Relaxed surfaces of SrThSc2Si2 (P4/nmm)

Miller indices refer to the conventional cell with roughly a = 4.3 Å, c = 16.2 Å. A slab's termination, or an adsorbate's site, needn't be the most stable one. Unless it was free, the lattice is the bulk crystal's, which may come from another functional.

A (001) slab (4 Sc, 4 Si, 2 Sr and 2 Th atoms), relaxed in r2SCAN:
12
Lattice="4.3412 0 0 0 4.3412 0 0 0 29.3547" pbc="T T F"
Sr 1.085 1.085 7.777
Si 3.256 3.256 8.871
Sc 3.256 1.085 10.676
Sc 1.085 3.256 10.676
Si 3.256 3.256 12.676
Th 1.085 1.085 13.508
Th 3.256 3.256 15.847
Si 1.085 1.085 16.679
Sc 3.256 1.085 18.679
Sc 1.085 3.256 18.679
Si 1.085 1.085 20.483
Sr 3.256 3.256 21.577

A (110) slab (16 Sc, 16 Si, 8 Sr and 8 Th atoms), relaxed in r2SCAN:
48
Lattice="6.1394 0 0 0 16.2547 0 0 0 27.8988" pbc="T T F"
Sc 0.577 3.828 8.002
Sc 3.65 12.429 8.002
Sr 3.168 6.767 9.103
Sr 0.098 9.489 9.104
Si 0.104 5.984 9.315
Si 3.174 10.273 9.314
Th 3.117 1.235 9.561
Si 0.045 1.807 9.563
Si 3.115 14.45 9.563
Th 0.047 15.022 9.561
Sc 4.707 4.003 10.725
Sc 1.637 12.253 10.724
Sc 1.605 4.001 10.901
Sc 4.675 12.255 10.902
Si 3.18 5.846 12.322
Si 0.111 10.41 12.322
Si 3.152 2.033 12.412
Sr 0.102 6.921 12.369
Sr 3.172 9.336 12.368
Si 0.083 14.224 12.412
Th 0.075 1.173 12.507
Th 3.145 15.084 12.506
Sc 4.721 4.065 13.89
Sc 1.652 12.192 13.889
Sc 1.651 4.065 14.009
Sc 4.722 12.192 14.01
Th 3.145 1.173 15.392
Th 0.075 15.084 15.392
Si 0.083 2.033 15.487
Sr 3.172 6.921 15.53
Sr 0.102 9.336 15.531
Si 3.152 14.224 15.487
Si 0.11 5.846 15.577
Si 3.18 10.41 15.576
Sc 4.675 4.001 16.998
Sc 1.605 12.255 16.997
Sc 1.637 4.003 17.174
Sc 4.706 12.253 17.175
Th 0.047 1.235 18.338
Si 3.115 1.807 18.336
Si 0.045 14.45 18.336
Th 3.117 15.022 18.338
Si 3.174 5.984 18.584
Si 0.104 10.273 18.585
Sr 0.098 6.767 18.796
Sr 3.168 9.489 18.795
Sc 3.647 3.828 19.897
Sc 0.58 12.429 19.897

A (100) slab (12 Sc, 12 Si, 6 Sr and 6 Th atoms), relaxed in r2SCAN:
36
Lattice="4.3412 0 0 0 16.2547 0 0 0 26.473" pbc="T T F"
Sr 3.256 7.052 7.561
Sc 1.085 3.717 7.724
Sc 1.085 12.262 7.681
Si 3.256 10.454 7.936
Th 3.256 0.933 8.057
Si 3.256 14.183 8.174
Si 1.085 5.816 9.626
Sc 3.256 3.991 9.822
Si 1.085 1.963 9.94
Sr 1.085 9.412 9.952
Sc 3.256 12.156 10.02
Th 1.085 15.008 10.127
Sc 1.085 4.028 11.971
Sr 3.256 6.918 11.981
Th 3.256 1.174 12.109
Si 3.256 10.374 12.319
Sc 1.085 12.191 12.332
Si 3.256 14.179 12.291
Sc 3.256 4.064 14.141
Si 1.085 2.076 14.182
Si 1.085 5.881 14.154
Th 1.085 15.08 14.364
Sr 1.085 9.336 14.492
Sc 3.256 12.227 14.502
Th 3.256 1.247 16.346
Sc 1.085 4.098 16.454
Sr 3.256 6.842 16.522
Si 3.256 14.292 16.533
Sc 1.085 12.264 16.651
Si 3.256 10.438 16.847
Si 1.085 2.071 18.299
Th 1.085 15.322 18.417
Si 1.085 5.8 18.537
Sc 3.256 12.538 18.749
Sc 3.256 3.992 18.792
Sr 1.085 9.203 18.913

A (112) slab (16 Sc, 16 Si, 8 Sr and 8 Th atoms), relaxed in r2SCAN:
48
Lattice="6.1394 0 0 0 17.3754 0 0 0 25.8541" pbc="T T F"
Sr 3.07 4.719 7.823
Si 0 3.799 7.939
Si 0 12.925 8.127
Th 3.07 13.65 8.489
Sc 1.532 10.643 8.587
Sc 4.608 10.643 8.587
Sc 1.515 1.666 8.696
Sc 4.625 1.666 8.696
Sr 0 7.15 8.768
Si 3.07 8.255 9.153
Th 0 15.74 9.334
Si 3.07 16.591 9.472
Si 3.07 2.788 10.755
Si 3.07 11.746 10.783
Sr 0 3.767 11.099
Th 0 12.54 11.14
Sc 1.54 9.272 11.328
Sc 4.599 9.272 11.328
Sc 1.543 0.552 11.604
Sc 4.596 0.552 11.604
Sr 3.07 6.052 11.718
Th 3.07 14.731 11.995
Si 0 7.038 12.121
Si 0 15.537 12.332
Si 0 10.537 13.523
Si 0 1.66 13.734
Th 3.07 11.343 13.86
Sr 3.07 2.647 14.137
Sc 1.543 8.146 14.251
Sc 4.596 8.146 14.251
Sc 1.54 16.802 14.527
Sc 4.599 16.802 14.527
Th 0 13.534 14.715
Sr 0 4.932 14.756
Si 3.07 5.91 15.1
Si 3.07 14.328 15.072
Si 3.07 9.483 16.383
Th 0 10.334 16.52
Si 3.07 0.443 16.702
Sr 0 1.548 17.086
Sc 1.515 7.033 17.159
Sc 4.625 7.033 17.159
Sc 1.532 15.431 17.268
Sc 4.608 15.431 17.268
Th 3.07 12.424 17.366
Si 0 13.149 17.728
Si 0 4.899 17.916
Sr 3.07 3.98 18.031

A (111) slab (16 Sc, 16 Si, 8 Sr and 8 Th atoms, net moment 2.8 μB), relaxed in r2SCAN with the first 18 atoms held:
48
Lattice="6.1394 0 0 3.0697 16.542 0 0 0 27.6855" pbc="T T F"
Th 3.07 16.262 11.809
Si 3.07 0.543 11.964
Sc 4.605 10.905 12.359
Sc 7.674 10.905 12.359
Si 3.07 4.311 12.676
Sr 6.139 5.324 12.867
Sr 3.07 7.8 13.335
Si 6.139 8.813 13.526
Sc 1.535 2.219 13.843
Sc 4.605 2.219 13.843
Si 6.139 12.581 14.238
Th 3.07 13.404 14.393
Th 6.139 15.693 14.825
Si 3.07 16.515 14.981
Sc 4.605 10.335 15.376
Sc 7.674 10.335 15.376
Si 6.139 3.741 15.692
Sr 3.07 4.754 15.884
Sc 6.512 3.244 7.933
Si 6.13 13.836 8.441
Th 3.071 14.534 8.619
Th 3.047 0.3 9.009
Si 6.115 0.964 9.099
Sc 4.601 11.647 9.347
Sc 7.669 11.647 9.348
Sr 3.081 5.82 9.584
Si 6.152 5.037 9.715
Sr 6.143 8.383 10.208
Si 3.07 9.46 10.392
Sc 4.627 2.817 10.726
Sc 1.541 2.8 10.806
Si 3.07 13.161 11.274
Th 6.138 13.983 11.464
Sr 6.142 7.189 16.372
Si 3.073 8.26 16.575
Sc 4.61 1.663 16.876
Sc 1.552 1.653 16.992
Si 3.066 12.047 17.228
Th 6.141 12.849 17.232
Th 3.032 15.198 17.644
Si 6.098 15.868 17.807
Sc 4.634 9.696 18.42
Sc 7.656 9.697 18.42
Si 3.086 3.346 18.735
Sr 6.151 4.155 19.066
Si 6.147 7.68 19.474
Sr 3.08 6.733 19.584
Sc 3.569 1.023 19.699

A (101) slab (12 Sc, 12 Si, 6 Sr and 6 Th atoms), relaxed in r2SCAN:
36
Lattice="4.3412 0 0 0 16.8244 0 0 0 28.1684" pbc="T T F"
Sc 1.085 11.077 8
Sr 1.085 5.396 8.563
Th 3.256 13.701 8.872
Si 1.085 8.671 9.431
Sc 1.085 1.69 9.55
Si 3.256 16.676 9.575
Sc 3.256 10.353 9.937
Si 3.256 3.652 10.031
Si 1.085 12.323 10.511
Sr 3.256 7.115 11.29
Th 1.085 15.384 11.315
Sc 3.256 1.358 11.857
Sc 1.085 9.832 12.013
Sr 1.085 4.096 12.553
Th 3.256 12.577 12.765
Si 3.256 15.728 13.564
Si 1.085 7.502 13.72
Sc 1.085 0.813 14.053
Sc 3.256 9.291 14.116
Si 3.256 2.602 14.449
Si 1.085 11.2 14.604
Th 1.085 14.351 15.404
Sr 3.256 6.008 15.617
Sc 3.256 0.271 16.155
Sc 1.085 8.746 16.312
Sr 1.085 2.989 16.879
Th 3.256 11.545 16.854
Si 3.256 14.606 17.658
Si 1.085 6.452 18.138
Sc 1.085 16.576 18.232
Sc 3.256 8.414 18.619
Si 1.085 10.252 18.593
Si 3.256 1.433 18.738
Th 1.085 13.227 19.297
Sr 3.256 4.708 19.606
Sc 3.256 15.85 20.169

A (111) slab (16 Sc, 16 Si, 8 Sr and 8 Th atoms, net moment 2.6 μB), relaxed in r2SCAN with the first 18 atoms held:
48
Lattice="6.1394 0 0 3.0697 16.542 0 0 0 27.2906" pbc="T T F"
Th 3.07 16.262 11.414
Si 3.07 0.543 11.569
Sc 4.605 10.905 11.964
Sc 7.674 10.905 11.964
Si 3.07 4.311 12.281
Sr 6.139 5.324 12.472
Sr 3.07 7.8 12.94
Si 6.139 8.813 13.131
Sc 1.535 2.219 13.448
Sc 4.605 2.219 13.448
Si 6.139 12.581 13.843
Th 3.07 13.404 13.998
Th 6.139 15.693 14.43
Si 3.07 16.515 14.586
Sc 4.605 10.335 14.981
Sc 7.674 10.335 14.981
Si 6.139 3.741 15.297
Sr 3.07 4.754 15.489
Si 6.139 13.822 8.046
Th 3.07 14.561 8.227
Th 3.07 0.231 8.638
Si 6.139 0.948 8.717
Sc 4.606 11.634 8.949
Sc 7.673 11.634 8.949
Sr 3.07 5.919 9.207
Si 6.139 5.007 9.381
Sr 6.139 8.351 9.811
Si 3.07 9.471 10.003
Sc 1.482 2.89 10.289
Sc 4.658 2.89 10.289
Si 3.07 13.161 10.882
Th 6.139 13.974 11.079
Sr 6.139 7.19 15.961
Si 3.07 8.233 16.181
Sc 1.541 1.663 16.473
Sc 4.599 1.663 16.473
Si 3.07 11.996 16.831
Th 6.139 12.848 16.834
Th 3.07 15.132 17.252
Si 6.139 15.914 17.515
Sc 4.625 9.681 18.016
Sc 7.654 9.681 18.016
Si 3.07 3.066 18.456
Sr 6.139 4.18 18.656
Si 6.139 7.674 19.069
Sr 3.07 6.737 19.226
Sc 1.58 0.847 19.37
Sc 4.559 0.847 19.37
